Relaxed structures from a DFT study of C2 adsorbed on Ni(111)

They can include metastable forms and reference structures, such as a clean host or a free molecule. Learned potentials proposed many of the starting structures, and made any amorphous part.

A slab (C2Ni64, net moment 39.2 μB), relaxed in rev-vdW-DF2 with the first 32 atoms held:
66
Lattice="9.8909 0 0 -4.9455 8.5658 0 0 0 20" pbc="T T F"
Ni 0 0 6
Ni 2.473 0 6
Ni 4.946 0 6
Ni 7.418 0 6
Ni -1.236 2.141 6
Ni 1.236 2.141 6
Ni 3.709 2.141 6
Ni 6.182 2.141 6
Ni -2.473 4.283 6
Ni 0 4.283 6
Ni 2.473 4.283 6
Ni 4.946 4.283 6
Ni -3.709 6.424 6
Ni -1.236 6.424 6
Ni 1.236 6.424 6
Ni 3.709 6.424 6
Ni 0 1.428 8.019
Ni 2.473 1.428 8.019
Ni 4.946 1.428 8.019
Ni 7.418 1.428 8.019
Ni -1.236 3.569 8.019
Ni 1.236 3.569 8.019
Ni 3.709 3.569 8.019
Ni 6.182 3.569 8.019
Ni -2.473 5.71 8.019
Ni 0 5.71 8.019
Ni 2.473 5.71 8.019
Ni 4.946 5.71 8.019
Ni -3.709 7.852 8.019
Ni -1.236 7.852 8.019
Ni 1.236 7.852 8.019
Ni 3.709 7.852 8.019
Ni 1.24 0.705 10.039
Ni 3.712 0.709 10.028
Ni 6.191 0.709 10.029
Ni 8.665 0.705 10.037
Ni 0.005 2.85 10.02
Ni 2.485 2.854 10.013
Ni 4.951 2.86 10.018
Ni 7.416 2.855 10.014
Ni 3.712 5.003 10.026
Ni 6.188 5.003 10.026
Ni -2.464 7.128 10.033
Ni 0.006 7.128 10.031
Ni 2.476 7.128 10.032
Ni -1.217 4.98 10.059
Ni 1.225 4.978 10.059
Ni 4.952 7.161 10.068
Ni 1.366 2.134 12.021
Ni 3.751 2.134 12.011
Ni 6.155 2.137 12.012
Ni 8.541 2.131 12.021
Ni 2.515 4.294 12.02
Ni 4.951 4.284 12.021
Ni 7.388 4.296 12.021
Ni -3.699 6.417 12.033
Ni -1.224 6.409 12.035
Ni 1.239 6.408 12.034
Ni 3.713 6.418 12.032
Ni -2.426 8.528 12.029
Ni 0.008 8.548 12.028
Ni 2.444 8.528 12.027
Ni 0.005 4.274 12.206
Ni 4.954 8.532 12.194
C 0.013 1.442 13.301
C 0.004 2.782 13.303

A slab (C2Ni64, net moment 39.2 μB), relaxed in rev-vdW-DF2 with the first 32 atoms held:
66
Lattice="9.8909 0 0 -4.9455 8.5658 0 0 0 20" pbc="T T F"
Ni 0 0 6
Ni 2.473 0 6
Ni 4.946 0 6
Ni 7.418 0 6
Ni -1.236 2.141 6
Ni 1.236 2.141 6
Ni 3.709 2.141 6
Ni 6.182 2.141 6
Ni -2.473 4.283 6
Ni 0 4.283 6
Ni 2.473 4.283 6
Ni 4.946 4.283 6
Ni -3.709 6.424 6
Ni -1.236 6.424 6
Ni 1.236 6.424 6
Ni 3.709 6.424 6
Ni 0 1.428 8.019
Ni 2.473 1.428 8.019
Ni 4.946 1.428 8.019
Ni 7.418 1.428 8.019
Ni -1.236 3.569 8.019
Ni 1.236 3.569 8.019
Ni 3.709 3.569 8.019
Ni 6.182 3.569 8.019
Ni -2.473 5.71 8.019
Ni 0 5.71 8.019
Ni 2.473 5.71 8.019
Ni 4.946 5.71 8.019
Ni -3.709 7.852 8.019
Ni -1.236 7.852 8.019
Ni 1.236 7.852 8.019
Ni 3.709 7.852 8.019
Ni 3.706 0.701 10.026
Ni 6.18 0.712 10.014
Ni 8.667 0.706 10.038
Ni 2.468 2.846 10.026
Ni 4.944 2.845 10.018
Ni 7.427 2.846 10.029
Ni 0.01 2.854 10.032
Ni -1.224 4.994 10.031
Ni 3.716 4.984 10.014
Ni 6.188 4.993 10.028
Ni -2.459 7.132 10.034
Ni 2.479 7.134 10.019
Ni 4.955 7.137 10.039
Ni 1.22 0.693 10.068
Ni 1.247 5.012 10.059
Ni 0.024 7.127 10.059
Ni 4.918 0.015 12.021
Ni 7.368 0.099 12.02
Ni 1.244 2.135 12.032
Ni 3.71 2.13 12.021
Ni -1.218 2.181 12.028
Ni 6.172 2.163 12.012
Ni 2.483 4.237 12.021
Ni 4.972 4.246 12.012
Ni -2.454 4.28 12.028
Ni 0.015 4.284 12.034
Ni 3.779 6.313 12.023
Ni -3.654 6.397 12.03
Ni -1.217 6.416 12.035
Ni -2.462 8.555 12.034
Ni 0.033 0.003 12.194
Ni 1.247 6.419 12.206
C 2.534 7.17 13.303
C 3.698 7.833 13.301
